Relaxed crystal structures

SrPdAl6 (P4/mmm), relaxed in r2SCAN:
{"group": "P4/mmm", "cell": {"a": 4.343, "c": 8.468}, "sites": [["Sr", "1a", 0, 0, 0], ["Pd", "1b", 0, 0, 0.5], ["Al", "2h", 0.5, 0.5, 0.1527], ["Al", "4i", 0, 0.5, 0.3364]]}

MgPdAl6 (P4/mmm), relaxed in r2SCAN:
{"group": "P4/mmm", "cell": {"a": 4.029, "c": 9.151}, "sites": [["Mg", "1a", 0, 0, 0], ["Pd", "1b", 0, 0, 0.5], ["Al", "2h", 0.5, 0.5, 0.1382], ["Al", "4i", 0, 0.5, 0.3301]]}
